Relaxed surfaces of SmLuO3 (Pnma)

Miller indices refer to the conventional cell with roughly a = 6.0 Å, b = 8.3 Å, c = 5.7 Å. A slab's termination, or an adsorbate's site, needn't be the most stable one. Unless it was free, the lattice is the bulk crystal's, which may come from another functional.

A (100) slab (8 Lu, 24 O and 8 Sm atoms), relaxed in r2SCAN+rVV10:
40
Lattice="5.6632 0 0 0 8.2581 0 0 0 26.6553" pbc="T T F"
O 2.06 4.273 8.123
O 2.06 8.114 8.123
O 4.958 6.194 8.493
Sm 2.695 2.065 8.767
Lu 0.095 4.25 8.962
Lu 0.095 8.137 8.962
Sm 2.829 6.194 9.074
O 0.527 2.065 9.155
O 3.991 0.63 10.095
O 3.991 3.499 10.095
O 0.97 4.703 10.78
O 0.97 7.684 10.78
O 3.575 6.194 11.41
Sm 5.443 2.065 11.48
Lu 2.804 4.163 11.817
Lu 2.804 8.224 11.817
O 2.033 2.065 12.088
Sm 0.065 6.194 12.282
O 4.499 0.599 13.033
O 4.499 3.53 13.033
O 1.668 4.728 13.622
O 1.668 7.659 13.622
Sm 2.897 2.065 14.374
O 4.865 6.194 14.567
Lu 5.636 0.034 14.838
Lu 5.636 4.095 14.838
O 0.743 2.065 15.245
Sm 2.611 6.194 15.175
O 3.801 0.574 15.875
O 3.801 3.555 15.875
O 1.16 4.759 16.56
O 1.16 7.629 16.56
O 3.358 6.194 17.5
Sm 5.66 2.065 17.581
Lu 2.926 0.121 17.693
Lu 2.926 4.008 17.693
Sm 5.526 6.194 17.888
O 2.126 2.065 18.162
O 4.891 0.144 18.533
O 4.891 3.985 18.533

A (121) slab (16 Lu, 48 O and 16 Sm atoms), relaxed in r2SCAN+rVV10 with the first 32 atoms held:
80
Lattice="8.2084 0 0 -0.394 11.637 0 0 0 26.6713" pbc="T T F"
O 6.345 2.896 11.115
Sm 6.278 0.285 11.658
Sm 2.025 0.175 11.769
O 6.165 8.024 11.81
Lu 0.197 2.972 11.881
Lu 4.301 2.972 11.881
Lu 0 8.791 11.881
Lu 4.104 8.791 11.881
Sm 6.578 5.77 11.994
O 2.043 9.557 11.952
Sm 2.325 5.659 12.105
O 2.258 3.048 12.647
O 4.562 5.017 12.752
O 8.014 1.096 12.928
O 0.588 6.935 12.907
O 4.913 10.467 13.123
O 7.596 4.226 13.548
O 4.889 1.96 13.744
O 3.713 7.757 13.764
O -0.26 9.676 13.919
O 2.437 0.007 14.024
Sm 1.977 9.033 14.567
O 2.258 5.136 14.719
Sm 5.932 8.923 14.678
Lu 0.394 0.084 14.79
Lu 4.498 0.084 14.79
Lu 0.197 5.902 14.79
Lu 4.301 5.902 14.79
Sm 2.671 2.881 14.903
O 6.345 6.669 14.861
Sm 6.626 2.771 15.014
O 6.559 0.16 15.556
O 7.231 9.951 7.938
O 4.003 2.15 8.106
O 8.022 3.711 8.224
O 4.136 7.946 8.183
O 2.1 5.477 8.291
Sm 2.102 3.192 8.798
Sm 6.033 3.071 8.93
Lu 4.275 0.249 9.029
Lu 0.114 5.719 9.008
O 1.912 10.998 9.033
Lu -0.249 11.558 8.968
Lu 3.984 6.032 9.072
O 6.387 0.834 9.246
Sm 6.141 8.622 9.152
Sm 2.292 8.799 9.197
O 6.144 5.807 9.501
O 0.256 7.821 9.795
O 4.502 9.973 10.087
O 1.044 1.731 10.229
O 3.652 4.147 10.176
O 3.233 7.165 10.697
O 0.493 4.905 10.901
O 7.686 10.664 10.861
O 4.035 0.974 11.004
O 0.66 2.082 15.667
O 4.823 4.029 15.81
O 3.808 9.787 15.77
O 1.068 7.528 15.975
O 3.651 1.324 16.442
O 0.649 10.545 16.495
O 8.008 4.72 16.585
O 4.045 6.871 16.876
O 6.365 8.886 17.17
O 6.517 2.222 17.425
Sm 2.009 5.894 17.474
Sm 6.369 6.071 17.519
Lu 0.42 2.807 17.642
O 2.389 3.695 17.638
Lu 0.317 8.661 17.599
Lu 4.55 3.135 17.703
Lu 4.188 8.973 17.664
Sm 6.476 11.622 17.742
Sm 2.2 11.501 17.873
O 2.201 9.216 18.381
O 4.488 10.981 18.447
O 0.165 6.747 18.488
O 0.692 0.906 18.565
O 5.279 4.741 18.734

A (001) slab (16 Lu, 48 O and 16 Sm atoms), relaxed in r2SCAN+rVV10:
80
Lattice="10.1736 0 0 3.233 9.6463 0 0 0 26.0895" pbc="T T F"
O 2.788 3.18 7.929
O 6.143 5.594 7.929
O 2.963 6.475 7.911
O 10.038 0.686 8.147
O 9.436 7.573 8.147
Sm 11.823 8.3 8.531
O 7.144 0.664 8.561
Sm 1.982 1.208 8.7
Lu 1.687 4.857 8.697
Sm 8.269 5.731 8.7
Lu 4.902 7.171 8.697
Lu 8.628 2.128 8.847
Lu 8.517 9.368 8.847
Sm 4.806 3.913 8.936
O 9.846 4.015 8.941
O 6.341 8.813 8.941
O 4.509 1.748 9.835
O 6.954 3.507 9.835
O 11.318 6.58 10.043
O 3.441 8.232 10.043
O 2.8 4.301 10.439
O 5.076 5.939 10.439
O 1.446 1.599 10.805
O 8.763 1.589 10.845
O 8.069 6.364 10.805
O 8.986 9.069 10.845
Sm 6.517 1.536 11.373
Sm 3.035 6.376 11.466
Lu 10.122 0.034 11.599
Lu 3.329 2.471 11.598
Lu 6.644 4.856 11.598
Lu 10.029 7.287 11.599
Sm 10.232 3.324 11.78
Sm 6.874 8.228 11.78
O 5.221 3.337 12.312
O 11.851 8.262 12.404
O 10.452 5.438 12.694
O 4.799 8.691 12.694
O 3.791 0.706 12.803
O 8.17 3.857 12.803
O 2.063 3.102 13.247
O 6.447 6.257 13.247
O 9.989 1.471 13.319
O 8.708 7.87 13.319
O 6.959 0.921 13.662
O 3.399 5.869 13.695
Sm 1.83 0.944 14.264
Sm 8.567 5.791 14.264
Lu 5.093 0.061 14.425
Lu 8.368 2.417 14.425
Lu 11.736 4.876 14.44
Lu 4.925 7.295 14.44
Sm 4.769 3.965 14.555
Sm 11.491 8.763 14.651
O 9.8 3.942 15.222
O 10.697 6.652 15.177
O 3.57 8.844 15.177
O 6.425 8.834 15.222
O 4.533 1.889 15.59
O 6.812 3.529 15.59
O 2.883 4.146 15.97
O 5.196 5.811 15.97
O 8.677 1.101 16.208
O 9.476 8.996 16.208
Sm 6.539 1.506 17.108
O 1.412 1.602 17.07
O 8.076 6.397 17.07
Lu 10.251 6.955 17.173
Lu 3.425 9.364 17.173
Lu 3.423 2.447 17.335
Sm 9.996 3.311 17.323
Lu 6.636 4.759 17.335
Sm 6.961 8.448 17.323
O 12.121 7.886 17.442
Sm 3.386 5.888 17.472
O 11.174 5.155 17.862
O 4.838 7.916 17.862
O 4.52 0.773 18.11
O 7.875 3.187 18.11
O 4.694 4.069 18.115

A (021) slab (16 Lu, 48 O and 16 Sm atoms), relaxed in r2SCAN+rVV10:
80
Lattice="5.9419 0 0 0 14.0172 0 0 0 29.5605" pbc="T T F"
O 5.7 3.044 8.03
O 1.35 13.478 8.477
O 4.433 13.199 8.653
Sm 5.779 1.035 8.879
O 1.68 10.363 8.949
Lu 0.085 11.852 8.94
Sm 0.458 8.457 9.185
Lu 0.073 4.602 9.259
O 2.519 7.614 9.458
O 4.972 10.08 9.768
O 5.485 6.597 10.121
Sm 2.807 13.257 10.136
O 1.769 4.32 10.395
Lu 3.005 9.598 10.413
O 1.36 1.282 10.681
O 4.311 0.929 10.849
O 4.712 3.992 10.751
Lu 3.025 2.641 10.934
Sm 3.254 6.11 10.87
O 0.422 12.461 10.994
O 1.054 8.952 11.514
O 3.327 11.41 11.671
O 3.972 8.328 12.046
Lu 0.054 0.315 12.146
Sm 5.577 10.708 12.112
Lu 5.881 7.265 12.315
Sm 0.321 3.924 12.536
O 1.791 6.106 12.637
O 2.601 3.092 12.936
O 4.803 5.56 13.109
O 1.751 13.825 13.447
O 5.543 2.071 13.571
O 4.728 13.29 13.638
Lu 2.922 12.007 13.715
Sm 2.579 8.544 13.855
O 1.136 10.752 13.9
Lu 2.95 4.961 14.12
Sm 3.337 1.296 14.212
O 0.301 7.922 14.334
O 4.019 10.27 14.467
O 1.048 4.47 15.094
O 3.271 6.818 15.226
Sm 0.366 13.444 15.348
Lu 5.921 9.779 15.441
O 4.106 3.988 15.66
Sm 5.55 6.197 15.706
Lu 5.893 2.733 15.845
O 1.757 1.45 15.922
O 2.572 12.67 15.989
O 4.722 0.915 16.113
O 1.832 9.18 16.451
O 5.572 11.648 16.624
O 4.762 8.635 16.923
Sm 3.292 10.817 17.025
Lu 2.911 7.475 17.245
Lu 3.025 0.408 17.415
Sm 2.606 4.032 17.448
O 1.001 6.412 17.514
O 0.356 3.33 17.889
O 4.025 5.788 18.047
O 3.393 2.279 18.566
Lu 0.054 12.099 18.627
Sm 0.283 8.631 18.69
O 1.34 13.811 18.711
O 1.741 10.748 18.81
O 4.331 13.458 18.879
Lu 0.034 5.142 19.148
O 4.74 10.42 19.165
Sm 5.777 1.483 19.425
O 2.514 8.143 19.44
O 2.001 4.66 19.792
O 5.49 7.126 20.103
Lu 3.044 10.138 20.302
Sm 3.429 6.284 20.375
Lu 3.056 2.888 20.62
O 4.651 4.377 20.612
Sm 2.808 13.705 20.682
O 1.462 1.542 20.908
O 4.321 1.262 21.084
O 2.729 11.696 21.53

A (100) slab (12 Lu, 36 O and 12 Sm atoms), relaxed in r2SCAN+rVV10 with the first 24 atoms held:
60
Lattice="5.6632 0 0 0 8.2581 0 0 0 32.5972" pbc="T T F"
O 4.596 0.594 12.983
O 4.596 3.535 12.983
O 1.764 4.723 13.672
O 1.764 7.664 13.672
O 4.888 6.194 14.434
Sm 2.94 2.065 14.47
Lu 0 0 14.813
Lu 0 4.129 14.813
O 0.775 2.065 15.192
Sm 2.724 6.194 15.156
O 3.899 0.594 15.954
O 3.899 3.535 15.954
O 1.067 4.723 16.643
O 1.067 7.664 16.643
Sm 5.555 2.065 17.441
O 3.607 6.194 17.405
Lu 2.832 0 17.784
Lu 2.832 4.129 17.784
Sm 0.108 6.194 18.127
O 2.056 2.065 18.163
O 4.596 0.594 18.925
O 4.596 3.535 18.925
O 1.764 4.723 19.614
O 1.764 7.664 19.614
O 2.124 4.275 8.112
O 2.124 8.112 8.112
O 5.028 6.194 8.503
Sm 2.765 2.065 8.749
Lu 0.16 4.245 8.951
Lu 0.16 8.143 8.951
O 0.593 2.065 9.137
Sm 2.893 6.194 9.076
O 4.05 0.627 10.085
O 4.05 3.502 10.085
O 1.038 4.684 10.775
O 1.038 7.703 10.775
O 3.619 6.194 11.403
Sm 5.521 2.065 11.467
Lu 2.869 4.145 11.829
Lu 2.869 8.242 11.829
O 2.104 2.065 12.12
Sm 0.109 6.194 12.222
Sm 2.941 2.065 20.375
O 4.935 6.194 20.477
Lu 0.037 0.016 20.769
Lu 0.037 4.113 20.769
Sm 2.689 6.194 21.13
O 0.787 2.065 21.194
O 3.87 0.555 21.823
O 3.87 3.574 21.823
O 1.219 4.756 22.512
O 1.219 7.631 22.512
Sm 0.061 2.065 23.521
O 3.425 6.194 23.46
Lu 2.992 0.116 23.646
Lu 2.992 4.013 23.646
Sm 5.597 6.194 23.848
O 2.196 2.065 24.094
O 4.956 0.146 24.485
O 4.956 3.983 24.485

A (121) slab (24 Lu, 72 O and 24 Sm atoms), relaxed in r2SCAN+rVV10 with the first 40 atoms held:
120
Lattice="8.2084 0 0 -0.394 11.637 0 0 0 32.4896" pbc="T T F"
O 7.596 4.226 13.548
O 4.889 1.96 13.744
O 3.713 7.757 13.764
O -0.26 9.676 13.919
O 2.437 0.007 14.024
Sm 1.977 9.033 14.567
O 2.258 5.136 14.719
Sm 5.932 8.923 14.678
Lu 0.394 0.084 14.79
Lu 4.498 0.084 14.79
Lu 0.197 5.902 14.79
Lu 4.301 5.902 14.79
Sm 2.671 2.881 14.903
O 6.345 6.669 14.861
Sm 6.626 2.771 15.014
O 6.559 0.16 15.556
O 0.655 2.128 15.661
O 4.889 4.047 15.816
O 3.713 9.845 15.837
O 1.006 7.578 16.032
O 3.689 1.338 16.457
O 8.014 4.869 16.674
O 0.588 10.708 16.653
O 4.041 6.788 16.829
O 6.345 8.756 16.934
Sm 6.278 6.145 17.476
O 6.559 2.248 17.629
Sm 2.025 6.035 17.587
Lu 0.394 3.014 17.699
Lu 4.498 3.014 17.699
Lu 0.197 8.832 17.699
Lu 4.301 8.832 17.699
O 2.437 3.78 17.77
Sm 6.578 11.63 17.812
Sm 2.325 11.52 17.923
O 2.258 8.909 18.465
O 4.562 10.877 18.57
O 0.982 1.159 18.725
O -0.194 6.957 18.746
O 5.307 4.69 18.941
O 7.138 10.055 7.914
O 4.037 2.186 8.135
O 8.04 3.694 8.235
O 2.119 5.462 8.267
O 4.111 7.995 8.252
Sm 2.118 3.205 8.816
Lu 4.297 0.284 9.048
Sm 6.034 3.154 8.977
Lu 0.137 5.717 8.983
Lu -0.274 11.603 8.969
Lu 3.966 6.056 9.099
Sm 6.132 8.664 9.139
O 1.911 11.055 9.081
O 6.398 0.913 9.349
Sm 2.281 8.841 9.308
O 6.14 5.731 9.431
O 0.228 7.829 9.743
O 4.569 10.044 10.15
O 1.043 1.736 10.244
O 3.631 4.173 10.218
O 3.226 7.148 10.743
O 7.671 10.647 10.843
O 0.524 4.894 10.877
O 4.031 1.004 11.027
O 6.338 3.121 11.209
Sm 1.989 0.149 11.714
Sm 6.26 0.249 11.661
O 6.152 7.949 11.717
Lu -0.033 8.723 11.845
O 2.033 9.506 11.786
Lu 0.216 2.946 11.879
Lu 4.29 3 11.923
Sm 6.573 5.657 11.916
Lu 4.148 8.794 11.912
Sm 2.326 5.613 12.164
O 2.244 3.103 12.674
O 4.572 5.028 12.798
O 8.017 1.088 12.916
O 0.591 6.949 12.922
O 4.902 10.438 13.156
O 7.608 10.115 19.334
O 4.104 1.967 19.568
O 4.886 7.828 19.573
O 0.123 3.888 19.691
O 2.451 5.813 19.815
Sm 2.369 3.303 20.326
Lu 0.547 0.122 20.578
Lu 4.728 0.193 20.645
Sm 6.331 3.259 20.574
Lu 0.405 5.916 20.567
Lu 4.479 5.97 20.61
O 2.268 11.047 20.704
O 6.752 0.967 20.772
Sm 6.643 8.668 20.828
Sm 2.706 8.767 20.776
O 6.565 5.795 21.281
O 0.664 7.912 21.463
O 4.171 4.022 21.612
O 4.839 9.907 21.646
O 1.469 1.768 21.746
O 3.652 7.18 22.246
O 1.064 4.743 22.271
O -0.268 10.509 22.34
O 4.467 1.087 22.747
O 6.764 3.185 23.058
O 6.506 8.003 23.141
Sm 2.414 0.075 23.182
Sm 6.771 0.252 23.351
Lu 0.729 2.86 23.39
Lu 0.398 8.632 23.442
O 2.39 9.498 23.409
Lu 4.558 3.199 23.507
Sm 6.87 5.762 23.512
Lu 4.575 8.95 23.521
Sm 2.577 5.711 23.673
O 0.584 0.922 24.238
O 2.576 3.454 24.222
O 4.863 5.222 24.255
O 0.658 6.731 24.354
O 5.372 10.499 24.575
